Relaxed surfaces of CrBeN2 (R3m)

Miller indices refer to the conventional cell with roughly a = 2.7 Å, c = 14.2 Å. A slab's termination, or an adsorbate's site, needn't be the most stable one. Unless it was free, the lattice is the bulk crystal's, which may come from another functional.

A (0001) slab (6 Be, 6 Cr and 12 N atoms), relaxed in r2SCAN with the first 10 atoms held:
24
Lattice="2.6802 0 0 0 4.6422 0 0 0 28.8866" pbc="T T F"
Be 0 1.547 12.009
Be 1.34 3.869 12.009
N 0 1.547 13.644
N 1.34 3.869 13.644
Cr 0 0 14.8
Cr 1.34 2.321 14.8
N 0 1.547 16.082
N 1.34 3.869 16.082
Be 1.34 0.774 16.878
Be 0 3.095 16.878
Be 0 3.114 7.956
N 1.34 2.365 8.674
N 0 4.567 8.713
Cr 1.34 0.733 9.838
Cr 0 3.117 9.994
N 0 0.015 11.174
N 1.34 2.307 11.209
N 1.34 0.801 18.527
N 0 3.071 18.479
Cr 1.34 3.852 19.575
Cr 0 1.582 19.697
N 0 3.134 20.788
N 1.34 0.723 20.927
Be 0 4.601 21.424

A (11-20) slab (8 Be, 8 Cr and 16 N atoms), relaxed in r2SCAN:
32
Lattice="4.6422 0 0 1.5474 4.8689 0 0 0 23.6607" pbc="T T F"
N 4.575 1.291 7.131
N 1.523 3.665 7.077
Be 1.312 2.082 7.295
Cr 4.915 4.788 7.268
Be 3.827 2.087 8.406
Cr 2.394 4.853 8.443
N 2.281 1.316 8.452
N 3.891 3.735 8.495
Cr 3.089 0.023 9.828
N 4.644 1.305 9.809
Be 1.537 2.106 9.82
N 1.567 3.755 9.814
Be 3.879 2.103 11.144
Cr 0.785 0.029 11.16
N 2.325 1.311 11.157
N 3.879 3.742 11.171
Cr 3.106 0.029 12.5
N 4.646 1.311 12.504
Be 1.558 2.103 12.516
N 1.558 3.742 12.49
Cr 0.768 0.023 13.832
Be 3.858 2.106 13.84
N 3.888 3.755 13.847
N 2.322 1.305 13.851
N 4.602 1.316 15.209
N 1.57 3.735 15.166
Cr 4.715 4.853 15.218
Be 1.506 2.087 15.255
Be 3.633 2.082 16.366
Cr 2.594 4.788 16.392
N 2.254 1.291 16.529
N 3.844 3.665 16.584

A (0001) slab (3 Be, 3 Cr and 6 N atoms), relaxed in r2SCAN with the first 4 atoms held:
12
Lattice="2.6802 0 0 -1.3401 2.3211 0 0 0 27.2513" pbc="T T F"
N 0 1.547 12.009
Cr 0 0 13.165
N 0 1.547 14.446
Be 1.34 0.774 15.242
N 0 0 7.197
Cr 1.34 0.774 8.245
N 0 0 9.58
Be 0 1.547 10.366
N 1.34 0.774 16.887
Cr 0 1.547 18.027
N 1.34 0.774 19.541
Be 0 0 19.915

A (10-14) slab (7 Be, 7 Cr and 14 N atoms), relaxed in r2SCAN with the first 12 atoms held:
28
Lattice="2.6802 0 0 0 5.7692 0 0 0 26.9105" pbc="T T F"
N 0 2.312 11.058
Cr 0 4.118 11.744
N 1.34 5.614 11.709
Be 0 0.932 11.935
N 1.34 3.557 13.017
N 0 1.09 13.668
Cr 1.34 5.363 13.702
Be 1.34 2.177 13.894
N 0 4.802 14.976
N 1.34 2.336 15.627
Cr 0 0.839 15.661
Be 0 3.422 15.853
N 0 5.706 7.169
Be 0 3.96 7.539
N 1.34 2.957 7.664
Cr 0 1.384 7.885
N 1.34 1.046 9.183
Cr 1.34 2.878 9.785
N 0 4.323 9.768
Be 1.34 5.373 9.944
N 1.34 0.294 16.95
Cr 1.34 2.092 17.64
N 0 3.618 17.562
Be 1.34 4.691 17.795
N 0 1.602 19.014
Cr 0 3.435 19.404
Be 0 0.091 19.604
N 1.34 4.865 19.628

A (10-11) slab (7 Be, 7 Cr and 14 N atoms), relaxed in r2SCAN with the first 12 atoms held:
28
Lattice="2.6802 0 0 -1.3401 4.93 0 0 0 29.2363" pbc="T T F"
Cr 1.34 0.617 11.725
N 0 2.005 12.288
N 1.34 4.527 12.67
Be 1.34 2.912 12.927
Cr 0 0.982 14.017
N 1.34 2.369 14.58
N 0 4.891 14.963
Be 0 3.276 15.219
Cr 1.34 1.346 16.309
N 0 2.733 16.872
N 0 0.326 17.255
Be 1.34 3.641 17.512
Cr 0 4.871 7.25
N 0 1.252 7.692
N 1.34 3.793 8.02
Be 1.34 2.164 8.254
Cr 0 0.235 9.447
N 1.34 1.634 9.983
N 0 4.167 10.385
Be 0 2.539 10.623
Cr 0 1.714 18.6
N 1.34 3.08 19.165
N 1.34 0.689 19.532
Be 0 3.986 19.837
Cr 1.34 1.986 20.958
N 0 3.467 21.448
N 0 0.991 21.792
Be 1.34 4.305 21.883

A (01-15) slab (7 Be, 7 Cr and 14 N atoms), relaxed in r2SCAN with the first 10 atoms held:
28
Lattice="2.6802 0 0 1.3401 6.2186 0 0 0 26.3145" pbc="T T F"
N 2.68 4.785 11.491
N 1.34 1.433 11.792
Cr 2.68 2.819 11.905
Be 1.34 4.927 12.592
N 1.34 3.341 13.308
N 1.34 6.208 13.609
Cr 1.34 1.375 13.723
Be 2.68 3.483 14.409
N 2.68 1.897 15.126
N 2.68 4.764 15.427
Be 1.34 2.945 7.841
N 1.34 1.41 7.897
N 1.34 4.498 8.031
Cr 2.68 5.828 8.396
Be 2.68 1.543 8.91
N 2.68 0.016 9.754
N 2.68 2.895 9.923
Cr 1.34 4.273 10.077
Be 1.34 0.15 10.822
Cr 1.34 6.142 15.557
Be 1.34 1.957 16.214
N 1.34 0.433 17.015
N 1.34 3.285 17.142
Cr 2.68 4.677 17.339
Be 2.68 0.467 18.225
N 1.34 5.057 18.736
Cr 1.34 3.178 18.942
N 2.68 2.039 19.119

A (10-17) slab (7 Be, 7 Cr and 14 N atoms), relaxed in r2SCAN with the first 12 atoms held:
28
Lattice="2.6802 0 0 -1.3401 7.2827 0 0 0 24.1012" pbc="T T F"
Be 1.34 4.076 10.244
N 0 2.968 10.318
N 0 6.895 10.579
Cr 1.34 1.536 10.754
Be 0 5.802 11.795
N 1.34 4.694 11.87
N 0 1.338 12.131
Cr 0 3.262 12.306
Be 0 0.245 13.347
N 0 6.42 13.422
N 1.34 3.065 13.683
Cr 1.34 4.988 13.858
N 1.34 6.642 7.162
Be 1.34 0.215 7.255
N 0 3.602 7.434
Cr 0 5.17 7.771
Be 0 2.343 8.574
N 1.34 1.244 8.662
N 1.34 5.19 9.115
Cr 1.34 7.111 9.23
N 0 0.901 14.921
Be 1.34 1.994 14.885
N 0 4.789 15.255
Cr 0 6.722 15.425
Be 0 3.571 16.334
N 1.34 2.614 16.601
Cr 0 1.152 16.778
N 1.34 6.692 16.815

A (02-21) slab (9 Be, 9 Cr and 18 N atoms), relaxed in r2SCAN with the first 15 atoms held:
36
Lattice="2.6802 0 0 -1.3401 9.7684 0 0 0 24.4991" pbc="T T F"
Be 0 1.836 10.288
N 0 3.467 10.418
N 0 5.896 10.611
Cr 0 9.472 10.895
Be 1.34 6.629 11.445
N 1.34 8.259 11.575
N 0 0.92 11.768
Cr 0 4.496 12.052
Be 1.34 1.653 12.602
N 1.34 3.283 12.731
N 1.34 5.713 12.925
Cr 1.34 9.289 13.209
Be 0 6.445 13.759
N 0 8.075 13.888
N 1.34 0.736 14.081
N 0 0.998 7.235
Cr 0 4.831 7.543
Be 1.34 1.885 7.692
N 1.34 3.576 7.992
N 1.34 6.011 8.269
Cr 0 0.066 8.638
Be 0 6.873 8.969
N 0 8.52 9.069
N 1.34 1.155 9.517
Cr 1.34 4.647 9.742
Cr 1.34 4.317 14.337
Be 0 1.422 14.906
N 0 3.071 14.958
N 0 5.505 15.344
Cr 0 9.046 15.577
Be 1.34 6.311 15.946
N 1.34 7.883 16.17
N 0 0.639 16.412
Cr 0 3.908 16.588
Be 1.34 1.363 16.988
N 1.34 3.024 17.328
